Relaxed point defects in ScHf5N4 (C2/m)

Each is one defect in a periodic cell, named by the atoms that it adds and removes. Nearby atoms may have rearranged, and its site needn't be the most stable one. Unless it was free, the lattice is the bulk crystal's, which may come from another functional.

Nb in place of one N atom (Hf30N23NbSc6), relaxed in r2SCAN:
60
Lattice="5.2096 -4.8438 6.2962 5.2096 4.8438 6.2962 -3.1993 0 12.6114" pbc="T T T"
Nb 1.519 0 2.24
N 3.12 -1.623 5.585
N 3.12 1.623 5.585
Sc -1.588 0 6.284
N 0.567 0 6.671
Hf 2.729 0 7.043
N 4.715 0 7.794
N 4.759 -3.196 7.872
N 4.759 3.196 7.872
Hf 0.35 -1.618 8.24
Hf 0.35 1.618 8.24
Hf 6.823 0 8.34
Hf 6.781 -2.529 8.596
Hf 6.781 2.529 8.596
Hf 4.036 -1.588 9.377
Hf 4.036 1.588 9.377
Hf -2.065 0 9.517
Hf 1.634 0 10.666
N 3.867 -3.226 10.967
N 3.87 0 10.954
N 3.867 3.226 10.967
Hf 6.054 -3.253 11.441
Hf 6.086 0 11.391
Hf 6.054 3.253 11.441
N 8.334 0 11.883
N 1.452 -1.633 12.241
N 1.452 1.633 12.241
Sc 3.618 -1.613 12.578
Sc 3.618 1.613 12.578
N 5.792 -1.618 12.935
N 5.792 1.618 12.935
Hf 7.946 -1.613 13.353
Hf 7.946 1.613 13.353
Hf 1.201 -3.247 13.721
Hf 1.201 3.247 13.721
Hf 1.16 0 13.766
N 3.381 -3.239 14.191
N 3.362 0 14.176
N 3.381 3.239 14.191
Hf 5.542 0 14.517
Hf 9.275 0 15.687
Hf 3.117 -1.621 15.771
Hf 3.117 1.621 15.771
Hf 0.383 0 16.72
Hf 0.461 -3.245 16.77
Hf 0.461 3.245 16.77
Hf 6.882 -1.616 16.906
Hf 6.882 1.616 16.906
N 2.536 -3.225 17.325
N 2.504 0 17.276
N 2.536 3.225 17.325
Hf 4.545 0 17.974
Hf 4.521 -3.182 18.107
Hf 4.521 3.182 18.107
N 6.685 0 18.511
Sc 2.017 -1.588 18.825
Sc 2.017 1.588 18.825
N 4.167 -1.519 19.429
N 4.167 1.519 19.429
Sc 7.218 0 25.139

Ni in place of one Sc atom (Hf30N24NiSc5), relaxed in r2SCAN:
60
Lattice="5.2096 -4.8438 6.2962 5.2096 4.8438 6.2962 -3.1993 0 12.6114" pbc="T T T"
N 3.092 -1.618 5.632
N 3.103 1.624 5.638
Ni 5.21 -4.09 6.297
N 0.568 -0.003 6.708
Hf 2.76 -3.248 7.138
Hf 2.732 -0.009 7.144
Hf 2.781 3.251 7.134
N 4.777 -0.004 7.878
N 4.762 -3.199 8.007
N 4.748 3.111 7.981
Hf 0.33 -1.634 8.272
Hf 0.323 1.611 8.275
Hf 6.865 -3.267 8.366
Hf 6.888 0.002 8.388
Hf 6.83 3.248 8.371
Hf 4.153 -1.613 9.417
Hf 4.134 1.579 9.427
Hf -2.146 -0.026 9.507
Hf 1.682 -0.012 10.637
N 3.899 -3.242 10.994
N 3.887 -0.018 11.008
N 3.892 3.216 11.001
Hf 6.057 -3.231 11.51
Hf 6.036 -0.009 11.489
Hf 6.049 3.223 11.504
Hf -0.742 1.595 11.773
N 8.283 -0.027 11.915
N 1.432 -1.626 12.199
N 1.427 1.6 12.211
Sc 3.614 -1.629 12.604
Sc 3.614 1.603 12.604
Sc 3.614 4.833 12.604
N 5.796 -1.626 13.008
N 5.801 1.6 12.996
N -1.054 -0.028 13.291
Hf 1.171 -3.231 13.697
Hf 1.192 -0.009 13.718
Hf 1.179 3.223 13.703
N 3.329 -3.242 14.213
N 3.342 -0.018 14.199
N 3.336 3.216 14.207
Hf 5.547 -0.012 14.57
Hf 9.374 -0.026 15.7
Hf 3.075 -1.612 15.79
Hf 3.094 1.579 15.779
Hf 0.362 -3.266 16.84
Hf 0.34 0.002 16.819
Hf 0.398 3.248 16.835
Hf 6.899 -1.634 16.935
Hf 6.906 1.611 16.932
N 2.466 -3.199 17.199
N 2.481 3.111 17.225
N 2.451 -0.004 17.328
Hf 4.496 -0.009 18.062
Hf 4.448 3.251 18.072
N 6.66 -0.003 18.499
Sc 2.014 -1.573 18.909
Sc 2.015 1.637 18.909
N 4.136 -1.618 19.575
N 4.125 1.624 19.569

Ni in place of one Hf atom (Hf29N24NiSc6), relaxed in r2SCAN:
60
Lattice="5.2096 -4.8438 6.2962 5.2096 4.8438 6.2962 -3.1993 0 12.6114" pbc="T T T"
Hf 3.453 -3.181 4.269
Hf 3.453 3.181 4.269
N 3.02 -1.675 5.775
N 3.02 1.675 5.775
Sc 5.185 -1.601 6.276
Sc -1.598 0 6.308
Sc 5.185 1.601 6.276
N 0.585 0 6.754
Hf 2.756 0 7.156
N 4.817 -3.218 7.893
N 4.821 0 7.864
N 4.817 3.218 7.893
Hf 0.254 -1.611 8.311
Hf 0.254 1.611 8.311
Hf 4.304 -1.619 9.427
Hf 4.304 1.619 9.427
Hf -2.298 0 9.492
Hf 1.744 0 10.625
N 3.916 -3.226 11.011
N 3.916 0 10.995
N 3.916 3.226 11.011
Hf 6.086 -3.241 11.55
Hf 6.049 0 11.57
Hf 6.086 3.241 11.55
N 8.27 0 12.014
N 1.446 -1.608 12.143
N 1.446 1.608 12.143
Sc 3.605 -1.618 12.61
Sc 10.397 0 12.616
Sc 3.605 1.618 12.61
N 5.757 -1.622 13.063
N 5.757 1.622 13.063
N -1.071 0 13.205
Hf 7.929 -1.579 13.566
Hf 7.929 1.579 13.566
Hf 1.152 -3.23 13.655
Hf 1.145 0 13.705
Hf 1.152 3.23 13.655
N 3.291 -3.229 14.218
N 3.302 0 14.215
N 3.291 3.229 14.218
Hf 5.468 0 14.607
Hf -1.448 -1.579 14.701
Hf -1.448 1.579 14.701
Hf 9.517 0 15.747
Hf 2.899 -1.603 15.79
Hf 2.899 1.603 15.79
Ni 0.65 0 16.275
Hf 6.962 -1.613 16.902
Hf 6.962 1.613 16.902
N 2.376 -3.217 17.324
N 2.431 0 17.286
N 2.376 3.217 17.324
Hf 4.469 -3.225 18.01
Hf 4.481 0 17.994
Hf 4.469 3.225 18.01
N 6.663 0 18.438
N 4.126 -1.62 19.496
N 4.126 1.62 19.496
Hf 3.767 0 20.965

Ni in place of one N atom (Hf30N23NiSc6), relaxed in r2SCAN:
60
Lattice="5.2096 -4.8438 6.2962 5.2096 4.8438 6.2962 -3.1993 0 12.6114" pbc="T T T"
N 3.086 -1.6 5.631
N 3.086 1.6 5.631
N 0.552 0 6.726
Hf 2.719 0 7.1
N 4.738 0 7.84
N 4.723 -3.187 7.887
N 4.723 3.187 7.887
Hf 0.313 -1.611 8.284
Hf 0.313 1.611 8.284
Hf 6.835 0 8.363
Hf 6.758 -2.962 8.501
Hf 6.758 2.962 8.501
Hf 4.131 -1.599 9.399
Hf 4.131 1.599 9.399
Hf -2.177 0 9.519
Hf 1.705 0 10.621
N 3.89 -3.236 10.999
N 3.908 0 10.979
N 3.89 3.236 10.999
Hf 6.041 -3.225 11.515
Hf 6.067 0 11.477
Hf 6.041 3.225 11.515
N 8.302 0 11.941
N 1.485 -1.637 12.177
N 1.485 1.637 12.177
Sc 3.64 -1.637 12.592
Sc 10.383 0 12.588
Sc 3.64 1.637 12.592
N 5.776 -1.61 13.004
N 5.776 1.61 13.004
Hf 7.93 -1.617 13.432
Hf 7.93 1.617 13.432
Hf 1.157 -3.198 13.716
Ni -0.933 0 13.68
Hf 1.363 0 13.678
Hf 1.157 3.198 13.716
N 3.336 -3.237 14.222
N 3.429 0 14.202
N 3.336 3.237 14.222
Hf 5.549 0 14.572
Hf 9.414 0 15.694
Hf 3.048 -1.615 15.801
Hf 3.048 1.615 15.801
Hf 0.264 0 16.648
Hf 0.343 -3.223 16.817
Hf 0.343 3.223 16.817
Hf 6.936 -1.601 16.917
Hf 6.936 1.601 16.917
N 2.456 -3.22 17.327
N 2.421 0 17.29
N 2.456 3.22 17.327
Hf 4.503 -3.174 18.029
Hf 4.502 0 18.02
Hf 4.503 3.174 18.029
N 6.659 0 18.521
Sc 1.988 -1.59 18.852
Sc 8.81 0 18.909
Sc 1.988 1.59 18.852
N 4.123 -1.55 19.516
N 4.123 1.55 19.516
